Relaxed structures: Ti(0001) on MgO(110) (rock salt structure)

The metal film is strained to fit the substrate, and the learned potential PET-MAD placed it. DFT then relaxed the substrate's upper half and the film's two nearest planes, with the rest of the film rigid.

The strained film alone (40 Ti atoms), relaxed in r2SCAN+rVV10:
40
Lattice="2.9665 4.1952 0 -11.8659 8.3904 0 0 0 27.7233" pbc="T T F"
Ti 0.763 4.747 15.224
Ti -4.274 5.149 15.221
Ti -3.967 8.114 15.24
Ti -9.031 8.501 15.25
Ti 0.456 1.802 15.276
Ti -1.91 3.459 15.31
Ti -6.654 6.823 15.334
Ti -6.359 9.771 15.251
Ti -8.74 11.441 15.335
Ti -1.624 6.409 15.361
Ti -0.521 0.465 17.438
Ti -0.157 3.409 17.424
Ti -5.255 3.854 17.432
Ti -7.643 5.434 17.442
Ti -4.886 6.736 17.418
Ti -9.946 7.147 17.433
Ti -7.331 8.449 17.433
Ti -9.713 10.045 17.444
Ti -2.849 2.071 17.452
Ti -2.625 5.017 17.454
Ti 0.445 1.763 19.839
Ti -1.928 3.441 19.839
Ti 0.742 4.7 19.839
Ti -4.301 5.119 19.839
Ti -1.631 6.378 19.839
Ti -6.674 6.797 19.839
Ti -4.005 8.056 19.839
Ti -9.047 8.475 19.839
Ti -6.378 9.734 19.839
Ti -8.751 11.412 19.839
Ti -0.247 3.301 22.152
Ti 2.423 4.56 22.152
Ti -2.62 4.98 22.152
Ti 0.05 6.238 22.152
Ti -4.993 6.658 22.152
Ti -2.323 7.916 22.152
Ti -7.366 8.336 22.152
Ti -4.697 9.594 22.152
Ti -9.74 10.014 22.152
Ti -7.07 11.272 22.152

The substrate's slab alone (36 Mg and 36 O atoms), relaxed in r2SCAN+rVV10:
72
Lattice="2.9665 4.1952 0 -11.8659 8.3904 0 0 0 27.7233" pbc="T T F"
O -2.969 2.1 5.5
O -0.003 2.1 5.5
O -8.902 6.295 5.5
O -5.936 6.295 5.5
O -2.969 6.295 5.5
O -8.902 10.49 5.5
Mg -2.969 4.195 5.569
Mg -0.003 4.195 5.569
Mg 2.964 4.195 5.569
Mg -8.902 8.39 5.569
Mg -5.935 8.39 5.569
Mg -2.969 8.39 5.569
Mg -1.484 2.097 6.87
Mg 1.482 2.097 6.87
O -4.452 4.196 6.916
O -1.485 4.196 6.916
O 1.481 4.196 6.916
Mg -7.417 6.293 6.87
Mg -4.451 6.293 6.87
Mg -1.484 6.293 6.87
O -10.384 8.391 6.916
O -7.418 8.391 6.916
O -4.452 8.391 6.916
Mg -7.417 10.488 6.87
Mg 0 0 8.44
O -2.967 2.098 8.44
O 0 2.098 8.44
Mg -5.933 4.195 8.44
Mg -2.967 4.195 8.44
Mg 0 4.195 8.44
O -8.899 6.293 8.44
O -5.933 6.293 8.44
O -2.967 6.293 8.44
Mg -8.899 8.39 8.44
Mg -5.933 8.39 8.44
O -8.899 10.488 8.44
Mg -1.484 2.098 9.871
Mg 1.482 2.098 9.871
O -4.451 4.195 9.888
O -1.484 4.195 9.888
O 1.482 4.195 9.888
Mg -7.417 6.293 9.871
Mg -4.451 6.293 9.871
Mg -1.484 6.293 9.871
O -10.384 8.39 9.888
O -7.417 8.39 9.888
O -4.451 8.39 9.888
Mg -7.417 10.488 9.871
O -0.002 2.098 11.402
O -5.935 6.293 11.402
O -2.968 6.293 11.402
O -0.002 6.293 11.402
O -8.901 10.488 11.402
O -5.935 10.488 11.402
Mg -2.968 4.195 11.456
Mg -0.002 4.195 11.456
Mg 2.965 4.195 11.456
Mg -8.901 8.39 11.456
Mg -5.935 8.39 11.456
Mg -2.968 8.39 11.456
Mg -1.485 2.098 12.739
Mg 1.481 2.098 12.739
Mg -7.418 6.293 12.739
Mg -4.452 6.293 12.739
Mg -1.485 6.293 12.739
Mg -7.418 10.488 12.739
O -4.452 4.195 12.82
O -1.485 4.195 12.82
O 1.481 4.195 12.82
O -10.385 8.39 12.82
O -7.418 8.39 12.82
O -4.452 8.39 12.82

The strained film alone (40 Ti atoms), relaxed in r2SCAN+rVV10:
40
Lattice="2.9665 4.1952 0 -11.8659 8.3904 0 0 0 27.7233" pbc="T T F"
Ti 0.467 1.928 15.174
Ti -1.906 3.606 15.174
Ti 0.764 4.865 15.174
Ti -4.279 5.285 15.174
Ti -1.609 6.543 15.174
Ti -6.652 6.963 15.174
Ti -3.982 8.221 15.174
Ti -9.025 8.641 15.174
Ti -6.355 9.899 15.174
Ti -8.729 11.577 15.174
Ti -0.494 0.57 17.331
Ti -2.867 2.248 17.331
Ti -0.197 3.507 17.331
Ti -5.241 3.926 17.331
Ti -2.571 5.185 17.331
Ti -7.614 5.604 17.331
Ti -4.944 6.863 17.331
Ti -9.987 7.282 17.331
Ti -7.317 8.541 17.331
Ti -9.69 10.219 17.331
Ti 0.446 1.901 19.735
Ti -1.927 3.579 19.735
Ti 0.743 4.838 19.735
Ti -4.3 5.257 19.735
Ti -1.63 6.516 19.735
Ti -6.673 6.935 19.735
Ti -4.004 8.194 19.735
Ti -9.047 8.613 19.735
Ti -6.377 9.872 19.735
Ti -8.75 11.55 19.735
Ti -0.543 0.503 22.048
Ti -2.916 2.181 22.048
Ti -0.246 3.439 22.048
Ti -5.289 3.859 22.048
Ti -2.619 5.117 22.048
Ti -7.662 5.537 22.048
Ti -4.992 6.795 22.048
Ti -10.035 7.215 22.048
Ti -7.366 8.473 22.048
Ti -9.739 10.152 22.048
